Relaxed crystal structures

Pa2O5 (R-3m), relaxed in HSE06:
{"group": "R-3m", "cell": {"a": 3.852, "c": 21.878}, "sites": [["Pa", "6c", 0, 0, 0.0949], ["O", "3a", 0, 0, 0], ["O", "6c", 0, 0, 0.1997], ["O", "6c", 0, 0, 0.4115]]}

RbPaO3 (Pm-3m), relaxed in HSE06:
{"group": "Pm-3m", "cell": {"a": 4.367}, "sites": [["Rb", "1a", 0, 0, 0], ["Pa", "1b", 0.5, 0.5, 0.5], ["O", "3c", 0, 0.5, 0.5]]}

YPaO4 (I41/amd), relaxed in HSE06:
{"group": "I4_1/amd", "origin": 1, "cell": {"a": 5.346, "c": 10.662}, "sites": [["Pa", "4a", 0, 0, 0], ["Y", "4b", 0, 0, 0.5], ["O", "16f", 0.2389, 0.25, 0.125]]}

LaPaO4 (P4/mmm), relaxed in HSE06:
{"group": "P4/mmm", "cell": {"a": 3.841, "c": 5.621}, "sites": [["Pa", "1a", 0, 0, 0], ["La", "1d", 0.5, 0.5, 0.5], ["O", "4i", 0, 0.5, 0.2259]]}

NaPa3O8 (Pm-3m), relaxed in HSE06:
{"group": "Pm-3m", "cell": {"a": 5.324}, "sites": [["Na", "1a", 0, 0, 0], ["Pa", "3c", 0, 0.5, 0.5], ["O", "8g", 0.26, 0.26, 0.26]]}

InPaO4 (P4/mmm), relaxed in HSE06:
{"group": "P4/mmm", "cell": {"a": 3.75, "c": 5.233}, "sites": [["Pa", "1a", 0, 0, 0], ["In", "1d", 0.5, 0.5, 0.5], ["O", "4i", 0, 0.5, 0.246]]}

YPaO4 (P4/mmm), relaxed in HSE06:
{"group": "P4/mmm", "cell": {"a": 3.771, "c": 5.352}, "sites": [["Pa", "1a", 0, 0, 0], ["Y", "1d", 0.5, 0.5, 0.5], ["O", "4i", 0, 0.5, 0.2395]]}

SmPaO4 (P4/mmm), relaxed in HSE06:
{"group": "P4/mmm", "cell": {"a": 3.804, "c": 5.456}, "sites": [["Pa", "1a", 0, 0, 0], ["Sm", "1d", 0.5, 0.5, 0.5], ["O", "4i", 0, 0.5, 0.2336]]}
